Relaxed structures from a DFT study of C on N's site next to a vacancy of O in Si2N2O (Cmc21)

They can include metastable forms, forms that only their symmetry keeps from distorting, and reference structures, such as a clean host or a free molecule. Many lattices were held, and may come from another functional. Learned potentials proposed many of the starting structures, and made any amorphous part.

A supercell with the defect (1 C, 63 N, 31 O and 64 Si atoms, charge +2, net moment 1 μB), relaxed in HSE06:
159
Lattice="4.4423 8.2515 -9.7118 -4.4423 -8.2515 -9.7118 -13.327 -2.7505 0" pbc="T T T"
N -1.918 -0.682 -18.667
Si -10.469 -0.833 -16.993
Si -7.322 -0.839 -17.006
Si -1.579 -0.827 -16.971
Si -11.774 -3.591 -16.911
O -8.896 -1.164 -16.782
O -13.347 -3.921 -16.69
N -6.955 0.673 -16.254
N -11.379 -2.066 -16.212
N -6.392 -2.071 -16.245
N -2.524 -2.063 -16.247
N -1.942 0.689 -16.242
Si -7.308 -4.65 -14.58
Si -6.017 -1.913 -14.575
Si -2.882 -1.903 -14.569
Si -10.45 0.82 -14.574
Si -7.325 0.815 -14.585
Si -1.558 0.831 -14.567
Si -10.451 -4.679 -14.544
Si -11.746 -1.917 -14.542
O -8.877 -4.362 -14.301
O -4.451 -1.577 -14.322
O -8.886 1.173 -14.324
O 0.009 1.156 -14.312
N -10.839 -6.186 -13.803
N -11.372 -3.429 -13.801
N -6.383 -3.421 -13.815
N -2.503 -3.413 -13.82
N -10.82 -0.673 -13.799
N -6.953 -0.682 -13.817
N -1.943 -0.674 -13.817
N -6.378 2.051 -13.835
N -2.478 2.072 -13.813
Si -7.351 -6.236 -12.159
Si -5.985 1.849 -12.18
Si 1.562 4.612 -12.154
Si -10.481 -6.324 -12.136
Si -11.758 -3.579 -12.133
Si -6.003 -3.557 -12.144
Si -2.878 -3.544 -12.148
Si -10.448 -0.84 -12.131
Si -7.315 -0.838 -12.144
Si -1.566 -0.822 -12.144
Si -2.844 1.916 -12.144
Si -1.582 4.673 -12.142
O -8.894 -6.643 -11.918
O -13.327 -3.91 -11.896
O -4.439 -3.906 -11.899
O -8.88 -1.158 -11.879
O -4.421 1.577 -11.915
O -0.005 4.352 -11.897
N -11.383 -7.576 -11.383
N -15.262 -7.526 -11.387
N -10.835 -4.82 -11.379
N -6.94 -4.788 -11.375
N -11.383 -2.069 -11.38
N -6.373 -2.058 -11.385
N -2.511 -2.046 -11.388
N -10.82 0.677 -11.376
N -6.941 0.677 -11.389
N -1.923 0.687 -11.384
N -6.333 3.388 -11.389
N -2.497 3.431 -11.387
N 1.94 6.146 -11.356
Si -16.235 -10.103 -9.737
Si -14.891 -7.394 -9.709
Si -11.751 -7.427 -9.712
Si -6.059 -7.409 -9.694
Si -10.461 -4.671 -9.71
Si -7.322 -4.653 -9.699
Si -11.751 -1.922 -9.709
Si -6.01 -1.924 -9.709
Si -2.875 -1.905 -9.714
Si -10.445 0.818 -9.701
Si -7.311 0.801 -9.71
Si -1.556 0.83 -9.711
Si -5.959 3.508 -9.68
Si -2.832 3.572 -9.709
Si -1.571 6.332 -9.713
O -4.488 -7.03 -9.639
Si 1.572 6.315 -9.649
O -13.321 -7.103 -9.465
O -8.891 -4.335 -9.466
O -4.444 -1.587 -9.456
O -8.876 1.169 -9.479
O 0.01 1.161 -9.454
O -4.412 3.899 -9.467
O 0.009 6.673 -9.483
N -15.299 -8.906 -8.959
N -11.38 -8.936 -8.962
N -10.821 -6.188 -8.966
N -6.97 -6.178 -8.951
N -11.388 -3.433 -8.956
N -6.377 -3.434 -8.954
N -2.498 -3.417 -8.964
N -10.817 -0.686 -8.954
N -6.959 -0.702 -8.957
N -1.938 -0.675 -8.957
N -6.359 2.018 -8.953
N -2.484 2.067 -8.953
C -6.972 4.815 -8.965
N -1.922 4.821 -8.961
N 1.952 4.81 -8.946
Si -10.463 -6.348 -7.299
Si -7.325 -6.326 -7.27
Si -11.762 -3.579 -7.293
Si -6.009 -3.579 -7.283
Si -2.869 -3.589 -7.299
Si -10.451 -0.829 -7.282
Si -7.318 -0.838 -7.28
Si -1.567 -0.826 -7.292
Si -6.011 1.906 -7.263
Si -2.869 1.924 -7.286
Si -1.569 4.674 -7.284
Si 1.565 4.668 -7.273
O -8.893 -6.654 -7.02
O -13.328 -3.902 -7.018
O -4.437 -3.901 -7.035
O -8.887 -1.16 -7.022
O -4.436 1.594 -7.031
O -0.002 4.338 -7.035
N -15.271 -7.572 -6.531
N -10.837 -4.83 -6.549
N -6.937 -4.819 -6.53
N -11.387 -2.07 -6.527
N -6.386 -2.073 -6.529
N -2.494 -2.075 -6.545
N -10.825 0.684 -6.536
N -6.944 0.671 -6.525
N -1.94 0.682 -6.524
N -6.385 3.411 -6.498
N -2.499 3.434 -6.534
Si -10.416 -4.726 -4.91
Si -7.29 -4.68 -4.857
Si -2.91 -1.973 -4.905
Si -11.746 -1.901 -4.868
Si -6.035 -1.924 -4.859
Si -7.317 0.83 -4.855
Si -10.458 0.861 -4.873
Si -1.575 0.851 -4.867
O -8.871 -4.37 -4.607
O -4.454 -1.613 -4.6
O 0.003 1.051 -4.573
O -8.888 1.152 -4.604
N -11.29 -3.428 -4.111
N -6.394 -3.429 -4.098
N -2.501 -3.438 -4.103
N -10.845 -0.65 -4.116
N -6.94 -0.679 -4.101
N -2.027 -0.678 -4.112
N -2.474 2.092 -4.1
Si -11.164 -3.472 -2.467
Si -10.427 -0.727 -2.463
Si -2.155 -0.73 -2.471
Si -7.302 -0.826 -2.432
O -8.887 -1.154 -2.211
N -6.384 -2.069 -1.675
N -11.346 -2.015 -1.71
N -2.039 0.7 -1.667
